Relaxed structures: P63/mmc Ru(10-10) on C2/m MgMoO4(110)

4 cells of Ru(10-10) on 1 of MgMoO4(110), with [2-423] along [1-10]; the film is strained by +2.2% and +0.1% in the plane and −0.5% along its normal. The learned potential PET-MAD placed the film on the substrate, for up to three pairs of terminations. DFT then relaxed up to 6 Å on each side of the interface, with the rest of the substrate held and the rest of the film rigid, and the same atoms of each slab alone.

The interface (Mg12Mo12O48Ru40), relaxed in r2SCAN+rVV10:
112
Lattice="6.8867 0 0 1.5586 6.8432 0 0 0 43.2" pbc="T T F"
O 5.512 4.83 6.535
O 5.163 0.81 6.766
O 7.186 2.544 6.79
O 2.33 0.213 7.027
Mg 5.141 2.883 6.995
O 3.134 3.111 6.965
O 1.417 5.367 6.97
Mg 0.319 0.488 7.162
Mo 5.491 6.407 7.316
Mo 1.557 3.679 7.466
O 5.002 3.067 8.965
O 5.786 6.157 9.024
O 0.619 0.652 9.12
O 1.351 3.63 9.2
Mo 4.761 2.995 10.683
Mo 0.877 0.252 10.791
O 3.998 6.378 11.035
O 3.184 3.532 11.146
Mg 6.024 6.198 11.059
O 4.911 1.319 11.167
Mg 1.202 3.787 11.232
O 8.083 5.842 11.151
O 5.986 4.106 11.487
O 0.892 1.812 11.689
O 6.204 6.262 13.164
O 1.111 3.969 13.365
Mg 5.895 4.287 13.62
O 5.904 2.239 13.729
Mg 1.079 1.882 13.773
O 3.903 4.514 13.826
O 2.18 6.76 13.763
O 3.107 1.673 13.851
Mo 4.679 0.965 14.095
Mo 2.308 5.067 14.235
O 5.858 4.522 15.621
O 4.937 0.556 15.767
O 1.327 2.078 15.788
O 1.966 4.955 15.935
Mo 5.516 4.41 17.32
Mo 1.586 1.669 17.461
O 3.158 0.961 17.704
O 3.92 4.963 17.729
O 0.361 0.395 17.826
Mg 5.186 0.752 17.783
O 5.643 2.718 17.792
Mg 1.929 5.19 17.936
O 6.713 5.509 18.19
O 1.619 3.215 18.392
O 5.373 0.822 19.867
O 1.838 5.372 20.068
Mg 6.625 5.69 20.341
O 1.35 1.289 20.407
O 6.595 3.639 20.392
O 4.635 5.918 20.382
Mg 1.784 3.264 20.475
O 3.819 3.052 20.714
Mo 5.413 2.352 20.814
Mo 3.077 6.458 20.898
O 5.82 1.901 22.438
O 6.427 5.939 22.36
O 1.755 3.359 22.489
O 2.902 6.368 22.631
O 3.784 2.179 24.104
Mo 2.224 2.95 24.124
Mo 6.326 5.657 24.081
O 6.65 3.946 24.341
Mg 5.812 2.097 24.434
Mg 2.754 6.505 24.643
O 5.992 0.004 24.775
O 1.045 1.661 24.771
O 4.72 6.061 24.763
O 2.54 4.553 24.93
Ru 0.8 2.199 26.844
Ru 5.608 0.47 26.889
Ru 2.901 3.958 26.879
Ru 5.011 5.686 26.89
Ru 3.203 1.384 27.611
Ru 5.295 3.07 27.58
Ru 7.395 4.775 27.617
Ru 2.635 6.519 27.651
Ru 6.626 1.376 29.091
Ru 1.862 3.074 29.096
Ru 3.972 4.792 29.093
Ru 6.082 6.494 29.097
Ru 2.138 0.522 29.872
Ru 4.247 2.214 29.868
Ru 6.362 3.929 29.868
Ru 1.583 5.629 29.878
Ru 5.582 0.507 31.45
Ru 5.026 5.641 31.448
Ru 0.804 2.22 31.452
Ru 2.916 3.93 31.45
Ru 3.191 1.367 32.196
Ru 5.303 3.077 32.196
Ru 7.414 4.788 32.196
Ru 2.639 6.499 32.196
Ru 6.635 1.365 33.782
Ru 1.859 3.076 33.782
Ru 3.971 4.786 33.782
Ru 6.082 6.497 33.782
Ru 2.136 0.507 34.542
Ru 4.247 2.218 34.542
Ru 6.359 3.929 34.542
Ru 1.583 5.64 34.542
Ru 5.579 0.509 36.062
Ru 0.804 2.219 36.062
Ru 2.915 3.93 36.062
Ru 5.026 5.641 36.062
Ru 3.191 1.365 36.703
Ru 5.302 3.076 36.703
Ru 7.413 4.787 36.703
Ru 2.638 6.498 36.703

The strained slab of P63/mmc Ru(10-10) alone (Ru40), relaxed in r2SCAN+rVV10:
40
Lattice="6.8867 0 0 1.5586 6.8432 0 0 0 23.04" pbc="T T F"
Ru 5.581 0.513 6.638
Ru 0.806 2.224 6.638
Ru 2.917 3.935 6.638
Ru 5.028 5.646 6.638
Ru 3.194 1.368 7.269
Ru 5.305 3.079 7.269
Ru 7.417 4.79 7.269
Ru 2.641 6.5 7.269
Ru 6.638 1.368 8.815
Ru 1.862 3.078 8.815
Ru 3.974 4.789 8.815
Ru 6.085 6.5 8.815
Ru 2.138 0.513 9.562
Ru 4.25 2.224 9.562
Ru 6.361 3.935 9.562
Ru 1.585 5.646 9.562
Ru 5.582 0.513 11.148
Ru 0.806 2.224 11.148
Ru 2.918 3.935 11.148
Ru 5.029 5.646 11.148
Ru 3.194 1.369 11.888
Ru 5.305 3.08 11.888
Ru 7.417 4.791 11.888
Ru 2.641 6.502 11.888
Ru 6.638 1.367 13.475
Ru 1.862 3.078 13.475
Ru 3.974 4.789 13.475
Ru 6.085 6.5 13.475
Ru 2.139 0.51 14.235
Ru 4.25 2.221 14.235
Ru 6.361 3.932 14.235
Ru 1.586 5.643 14.235
Ru 5.582 0.511 15.754
Ru 0.806 2.222 15.754
Ru 2.918 3.933 15.754
Ru 5.029 5.644 15.754
Ru 3.193 1.368 16.395
Ru 5.305 3.079 16.395
Ru 7.416 4.79 16.395
Ru 2.641 6.5 16.395
